Relaxed structures: P4/nmm ZrS(001) on R-3c Ti2O3(0001)

5 cells of ZrS(001) on 3 of Ti2O3(0001), with [110] along [1-210]; the film is strained by +4.1% and +0.2% in the plane and −2.8% along its normal. The learned potential PET-MAD placed the film on the substrate, for up to three pairs of terminations. DFT then relaxed up to 6 Å on each side of the interface, with the rest of the substrate held and the rest of the film rigid, and the same atoms of each slab alone.

The interface (54 O, 30 S, 36 Ti and 30 Zr atoms), relaxed in r2SCAN+rVV10:
150
Lattice="5.09 0 0 -2.545 13.2243 0 0 0 43.2" pbc="T T F"
Ti 2.548 1.467 7.14
Ti 0.003 5.875 7.14
Ti 2.548 10.283 7.14
O 4.287 1.516 7.64
O 1.632 2.947 7.631
O -0.827 4.346 7.634
O 1.742 5.924 7.64
O -0.913 7.355 7.631
O 1.718 8.754 7.634
O -0.802 10.332 7.64
O 1.632 11.763 7.631
O -0.827 13.162 7.634
Ti 2.546 4.401 8.676
Ti 0.001 8.809 8.676
Ti 2.546 13.217 8.676
Ti 0.001 2.942 8.818
Ti 2.546 7.35 8.818
Ti 0.001 11.758 8.818
O 0.798 1.437 9.909
O 3.394 2.998 9.914
O 0.9 4.373 9.916
O 3.343 5.845 9.909
O 0.849 7.406 9.914
O -1.645 8.782 9.916
O 0.798 10.254 9.909
O -1.696 11.814 9.914
O 0.9 13.19 9.916
Ti 2.544 1.466 10.932
Ti -0.001 5.875 10.932
Ti 2.545 10.283 10.932
Ti 2.545 4.406 11.203
Ti 0 8.814 11.203
Ti 2.545 13.222 11.203
O 1.744 0.083 12.221
O 4.146 1.469 12.221
O 1.744 2.856 12.221
O -0.801 4.491 12.221
O 1.601 5.878 12.221
O -0.801 7.264 12.221
O 1.744 8.899 12.221
O -0.944 10.286 12.221
O 1.744 11.672 12.221
Ti 0 2.939 13.213
Ti 2.545 7.347 13.213
Ti 0 11.755 13.213
Ti 2.545 1.469 13.524
Ti 0 5.878 13.524
Ti 2.545 10.286 13.524
O 0.801 1.552 14.516
O 3.489 2.939 14.516
O 0.801 4.326 14.516
O 3.346 5.96 14.516
O 0.944 7.347 14.516
O 3.346 8.734 14.516
O 0.801 10.368 14.516
O -1.601 11.755 14.516
O 0.801 13.142 14.516
Ti -0.001 0.003 15.499
Ti 2.555 4.407 15.495
Ti -0.006 8.82 15.5
Ti 0.009 2.949 15.816
Ti 2.529 7.352 15.822
Ti -0.003 11.746 15.819
O 1.632 0.006 16.822
O 4.261 1.371 16.786
O 1.764 2.998 16.797
O 4.177 4.466 16.773
O 1.725 5.808 16.812
O -0.787 7.393 16.796
O 1.594 8.843 16.792
O -0.877 10.198 16.772
O 1.755 11.823 16.799
Ti 2.59 1.466 17.864
Ti -0.018 5.9 17.892
Ti 2.525 10.297 17.867
Ti 2.588 4.432 18.063
Ti -0.043 8.827 18.073
Ti -2.536 13.191 18.088
O 3.373 2.896 18.931
O 0.919 1.458 18.983
O 0.851 4.495 19.008
O 0.806 7.341 19.044
O 3.296 8.82 18.982
O 0.835 10.334 18.968
O 3.414 0.117 19.129
O 3.496 5.84 19.136
O -1.743 11.643 19.08
Ti 0.064 2.955 19.657
Ti 2.518 7.326 19.84
Ti -0.004 11.793 19.822
S 1.332 0.221 21.817
S 3.924 2.996 21.766
S 1.37 5.745 21.818
S -1.391 8.182 21.863
S 1.128 11.023 21.865
Zr 3.865 0.455 22.393
Zr 1.406 2.961 22.398
Zr 3.915 5.545 22.404
Zr 1.147 8.459 22.42
Zr -1.437 10.762 22.422
Zr 3.854 2.972 24.441
Zr 1.286 0.201 24.467
Zr 1.283 5.671 24.466
Zr -1.258 8.098 24.491
Zr 1.299 11.027 24.5
S 3.834 0.374 24.965
S 1.301 2.94 24.967
S 3.828 5.54 24.977
S 1.29 8.302 24.962
S -1.244 10.807 24.97
S 1.293 0.316 27.276
S 3.839 2.961 27.276
S 1.293 5.606 27.276
S -1.252 8.251 27.276
S 1.294 10.896 27.276
Zr 3.839 0.319 27.768
Zr 1.294 2.963 27.768
Zr 3.839 5.608 27.768
Zr 1.294 8.253 27.768
Zr -1.251 10.898 27.768
Zr 1.291 0.317 29.917
Zr 3.836 2.962 29.917
Zr 1.291 5.607 29.917
Zr -1.254 8.252 29.917
Zr 1.291 10.897 29.917
S 3.835 0.313 30.407
S 1.29 2.958 30.407
S 3.835 5.603 30.407
S 1.29 8.248 30.407
S -1.255 10.893 30.407
S 1.29 0.299 32.699
S 3.835 2.944 32.699
S 1.29 5.589 32.699
S -1.256 8.234 32.699
S 1.289 10.879 32.699
Zr 3.835 0.3 33.33
Zr 1.29 2.945 33.33
Zr 3.835 5.59 33.33
Zr 1.29 8.234 33.33
Zr -1.255 10.879 33.33
Zr 1.278 0.294 35.297
Zr 3.823 2.939 35.297
Zr 1.278 5.584 35.297
Zr -1.267 8.229 35.297
Zr 1.278 10.874 35.297
S 3.822 0.291 35.981
S 1.278 2.936 35.981
S 3.822 5.581 35.981
S 1.278 8.226 35.981
S -1.268 10.871 35.981

The strained slab of P4/nmm ZrS(001) alone (30 S and 30 Zr atoms), relaxed in r2SCAN+rVV10:
60
Lattice="5.09 0 0 -2.545 13.2243 0 0 0 28" pbc="T T F"
S 1.461 0.314 6.898
S 4.005 2.959 6.898
S 1.46 5.604 6.898
S -1.084 8.248 6.898
S 1.461 10.894 6.898
Zr 4.005 0.332 7.578
Zr 1.459 2.975 7.578
Zr 4.004 5.62 7.578
Zr 1.46 8.265 7.578
Zr -1.085 10.91 7.578
Zr 1.466 0.245 9.6
Zr 4.012 2.891 9.6
Zr 1.467 5.535 9.6
Zr -1.078 8.18 9.6
Zr 1.466 10.825 9.6
S 4.011 0.25 10.141
S 1.467 2.895 10.141
S 4.012 5.54 10.141
S 1.466 8.185 10.141
S -1.079 10.829 10.141
S 1.466 0.289 12.442
S 4.011 2.934 12.442
S 1.466 5.579 12.442
S -1.079 8.224 12.442
S 1.466 10.869 12.442
Zr 4.011 0.291 12.934
Zr 1.466 2.936 12.934
Zr 4.011 5.581 12.934
Zr 1.466 8.226 12.934
Zr -1.079 10.871 12.934
Zr 1.463 0.29 15.084
Zr 4.008 2.935 15.084
Zr 1.463 5.58 15.084
Zr -1.082 8.225 15.084
Zr 1.463 10.87 15.084
S 4.007 0.286 15.574
S 1.462 2.931 15.574
S 4.007 5.576 15.574
S 1.462 8.221 15.574
S -1.083 10.865 15.574
S 1.462 0.272 17.865
S 4.007 2.917 17.865
S 1.462 5.562 17.865
S -1.083 8.207 17.865
S 1.462 10.852 17.865
Zr 4.007 0.273 18.497
Zr 1.462 2.917 18.497
Zr 4.007 5.562 18.497
Zr 1.462 8.207 18.497
Zr -1.083 10.852 18.497
Zr 1.45 0.267 20.464
Zr 3.995 2.912 20.464
Zr 1.45 5.557 20.464
Zr -1.095 8.202 20.464
Zr 1.45 10.847 20.464
S 3.995 0.264 21.148
S 1.45 2.909 21.148
S 3.995 5.554 21.148
S 1.45 8.199 21.148
S -1.095 10.844 21.148
